Relaxed structures from a DFT study of SiH3I adsorbed on Cu(111)

They can include metastable forms and reference structures, such as a clean host or a free molecule. Learned potentials proposed many of the starting structures, and made any amorphous part.

A slab (Cu64H3ISi), relaxed in rev-vdW-DF2 with the first 32 atoms held:
69
Lattice="10.2041 0 0 -5.102 8.837 0 0 0 25" pbc="T T F"
Cu 1.276 0.736 6
Cu 3.826 0.736 6
Cu 6.378 0.736 6
Cu 8.929 0.736 6
Cu 0 2.946 6
Cu 2.551 2.946 6
Cu 5.102 2.946 6
Cu 7.653 2.946 6
Cu -1.276 5.155 6
Cu 1.275 5.155 6
Cu 3.826 5.155 6
Cu 6.378 5.155 6
Cu -2.551 7.364 6
Cu 0 7.364 6
Cu 2.551 7.364 6
Cu 5.102 7.364 6
Cu 0 0 8.083
Cu 2.551 0 8.083
Cu 5.102 0 8.083
Cu 7.653 0 8.083
Cu -1.276 2.209 8.083
Cu 1.275 2.209 8.083
Cu 3.826 2.209 8.083
Cu 6.378 2.209 8.083
Cu -2.551 4.418 8.083
Cu 0 4.418 8.083
Cu 2.551 4.418 8.083
Cu 5.102 4.418 8.083
Cu -3.827 6.628 8.083
Cu -1.276 6.628 8.083
Cu 1.276 6.628 8.083
Cu 3.826 6.628 8.083
Cu -0.037 1.491 10.14
Cu 5.071 1.491 10.142
Cu 7.619 1.488 10.137
Cu 2.517 5.915 10.14
Cu 1.245 8.122 10.137
Cu 3.799 8.117 10.138
Cu 2.522 1.487 10.155
Cu -1.312 3.71 10.155
Cu 1.241 3.702 10.15
Cu 3.8 3.701 10.155
Cu 6.343 3.71 10.155
Cu -2.586 5.912 10.207
Cu -0.042 5.909 10.155
Cu 5.078 5.904 10.158
Cu -3.849 8.115 10.158
Cu -1.317 8.117 10.155
Cu 1.216 0.796 12.201
Cu 3.79 0.781 12.202
Cu 6.337 0.76 12.202
Cu 8.884 0.755 12.206
Cu 7.612 2.932 12.18
Cu -0.035 2.955 12.201
Cu 2.507 2.971 12.216
Cu 5.045 2.956 12.202
Cu -1.271 5.152 12.246
Cu 1.25 5.18 12.201
Cu 3.745 5.177 12.201
Cu -0.009 7.407 12.18
Cu 2.513 7.393 12.206
Cu 5.034 7.404 12.212
Cu 6.284 5.147 12.257
Cu -2.59 7.449 12.257
H 6.202 4.816 13.869
H -2.341 7.685 13.868
Si -3.203 6.269 14.161
I -1.102 5.05 15.049
H 6.234 6.713 15.359

A slab (Cu64H3ISi), relaxed in rev-vdW-DF2 with the first 32 atoms held:
69
Lattice="10.2041 0 0 -5.102 8.837 0 0 0 25" pbc="T T F"
Cu 1.276 0.736 6
Cu 3.826 0.736 6
Cu 6.378 0.736 6
Cu 8.929 0.736 6
Cu 0 2.946 6
Cu 2.551 2.946 6
Cu 5.102 2.946 6
Cu 7.653 2.946 6
Cu -1.276 5.155 6
Cu 1.275 5.155 6
Cu 3.826 5.155 6
Cu 6.378 5.155 6
Cu -2.551 7.364 6
Cu 0 7.364 6
Cu 2.551 7.364 6
Cu 5.102 7.364 6
Cu 0 0 8.083
Cu 2.551 0 8.083
Cu 5.102 0 8.083
Cu 7.653 0 8.083
Cu -1.276 2.209 8.083
Cu 1.275 2.209 8.083
Cu 3.826 2.209 8.083
Cu 6.378 2.209 8.083
Cu -2.551 4.418 8.083
Cu 0 4.418 8.083
Cu 2.551 4.418 8.083
Cu 5.102 4.418 8.083
Cu -3.827 6.628 8.083
Cu -1.276 6.628 8.083
Cu 1.276 6.628 8.083
Cu 3.826 6.628 8.083
Cu 5.067 1.497 10.136
Cu 3.793 3.705 10.133
Cu 6.337 3.705 10.132
Cu -2.59 5.909 10.136
Cu -0.036 5.91 10.149
Cu 2.517 5.911 10.139
Cu 5.065 5.909 10.133
Cu -1.311 8.121 10.147
Cu 1.241 8.122 10.149
Cu -0.039 1.495 10.21
Cu 2.506 1.49 10.153
Cu 7.626 1.488 10.156
Cu -1.303 3.697 10.156
Cu 1.233 3.701 10.154
Cu -3.863 8.131 10.153
Cu 3.789 8.128 10.153
Cu 3.799 0.762 12.198
Cu 6.308 0.761 12.201
Cu 2.534 2.992 12.174
Cu 5.053 2.976 12.202
Cu 7.57 2.993 12.173
Cu -1.332 5.203 12.2
Cu 1.233 5.201 12.197
Cu 3.779 5.182 12.202
Cu 6.326 5.182 12.201
Cu -2.587 7.375 12.197
Cu -0.049 7.392 12.212
Cu 2.49 7.378 12.197
Cu 5.053 7.355 12.174
Cu 1.269 0.74 12.253
Cu 8.836 0.741 12.256
Cu -0.05 3.023 12.257
H 1.278 0.733 14.023
H 8.823 0.717 14.006
H -0.039 3.04 14.012
Si -0.054 1.5 14.272
I -0.086 1.505 16.77

A slab (Cu64H3ISi), relaxed in rev-vdW-DF2 with the first 32 atoms held:
69
Lattice="10.2041 0 0 -5.102 8.837 0 0 0 25" pbc="T T F"
Cu 1.276 0.736 6
Cu 3.826 0.736 6
Cu 6.378 0.736 6
Cu 8.929 0.736 6
Cu 0 2.946 6
Cu 2.551 2.946 6
Cu 5.102 2.946 6
Cu 7.653 2.946 6
Cu -1.276 5.155 6
Cu 1.275 5.155 6
Cu 3.826 5.155 6
Cu 6.378 5.155 6
Cu -2.551 7.364 6
Cu 0 7.364 6
Cu 2.551 7.364 6
Cu 5.102 7.364 6
Cu 0 0 8.083
Cu 2.551 0 8.083
Cu 5.102 0 8.083
Cu 7.653 0 8.083
Cu -1.276 2.209 8.083
Cu 1.275 2.209 8.083
Cu 3.826 2.209 8.083
Cu 6.378 2.209 8.083
Cu -2.551 4.418 8.083
Cu 0 4.418 8.083
Cu 2.551 4.418 8.083
Cu 5.102 4.418 8.083
Cu -3.827 6.628 8.083
Cu -1.276 6.628 8.083
Cu 1.276 6.628 8.083
Cu 3.826 6.628 8.083
Cu -0.032 1.493 10.141
Cu 2.516 1.495 10.143
Cu -1.307 3.703 10.143
Cu 1.242 3.702 10.144
Cu 3.791 3.701 10.145
Cu 6.343 3.702 10.147
Cu -0.033 5.908 10.144
Cu 2.517 5.91 10.146
Cu 5.067 5.911 10.148
Cu -3.86 8.12 10.149
Cu -1.309 8.12 10.146
Cu 3.793 8.12 10.146
Cu 5.075 1.487 10.163
Cu 7.608 1.487 10.166
Cu -2.586 5.911 10.15
Cu 1.24 8.129 10.163
Cu 1.234 0.761 12.212
Cu 3.765 0.756 12.193
Cu 8.903 0.76 12.195
Cu -0.037 2.971 12.202
Cu 2.508 2.97 12.207
Cu 5.056 2.986 12.198
Cu 7.618 2.983 12.195
Cu -1.316 5.179 12.212
Cu 1.234 5.176 12.208
Cu 3.785 5.178 12.214
Cu 6.335 5.182 12.212
Cu -2.597 7.386 12.215
Cu -0.053 7.372 12.192
Cu 2.521 7.375 12.198
Cu 5.064 7.387 12.211
Cu 6.338 0.76 12.275
H 7.926 3.212 15.034
I 6.028 0.57 15.055
H 9.235 1.117 15.117
Si 8.075 1.871 15.663
H 8.101 1.945 17.151

A slab (Cu64H3ISi), relaxed in rev-vdW-DF2 with the first 32 atoms held:
69
Lattice="10.2041 0 0 -5.102 8.837 0 0 0 25" pbc="T T F"
Cu 1.276 0.736 6
Cu 3.826 0.736 6
Cu 6.378 0.736 6
Cu 8.929 0.736 6
Cu 0 2.946 6
Cu 2.551 2.946 6
Cu 5.102 2.946 6
Cu 7.653 2.946 6
Cu -1.276 5.155 6
Cu 1.275 5.155 6
Cu 3.826 5.155 6
Cu 6.378 5.155 6
Cu -2.551 7.364 6
Cu 0 7.364 6
Cu 2.551 7.364 6
Cu 5.102 7.364 6
Cu 0 0 8.083
Cu 2.551 0 8.083
Cu 5.102 0 8.083
Cu 7.653 0 8.083
Cu -1.276 2.209 8.083
Cu 1.275 2.209 8.083
Cu 3.826 2.209 8.083
Cu 6.378 2.209 8.083
Cu -2.551 4.418 8.083
Cu 0 4.418 8.083
Cu 2.551 4.418 8.083
Cu 5.102 4.418 8.083
Cu -3.827 6.628 8.083
Cu -1.276 6.628 8.083
Cu 1.276 6.628 8.083
Cu 3.826 6.628 8.083
Cu 5.067 1.496 10.14
Cu 3.796 3.704 10.137
Cu 6.35 3.698 10.138
Cu -2.588 5.91 10.14
Cu 2.52 5.909 10.142
Cu 5.068 5.907 10.137
Cu -0.035 1.493 10.207
Cu 2.509 1.491 10.155
Cu 7.629 1.485 10.158
Cu -1.298 3.697 10.158
Cu 1.234 3.698 10.155
Cu -0.029 5.905 10.155
Cu -3.864 8.128 10.155
Cu -1.31 8.12 10.151
Cu 1.249 8.119 10.155
Cu 3.792 8.129 10.155
Cu 1.28 0.734 12.243
Cu 3.801 0.762 12.202
Cu 6.296 0.758 12.201
Cu 2.542 2.989 12.18
Cu 5.064 2.975 12.206
Cu 7.586 2.985 12.213
Cu -1.335 5.215 12.201
Cu 1.239 5.2 12.203
Cu 3.786 5.178 12.202
Cu 6.333 5.173 12.206
Cu -2.586 7.374 12.202
Cu -0.044 7.39 12.216
Cu 2.493 7.374 12.203
Cu 5.061 7.35 12.18
Cu 8.834 0.728 12.258
Cu -0.04 3.032 12.258
H 8.758 0.39 13.87
H 0.214 3.268 13.87
Si -0.654 1.851 14.159
I 1.461 0.632 15.033
H 8.787 2.291 15.363
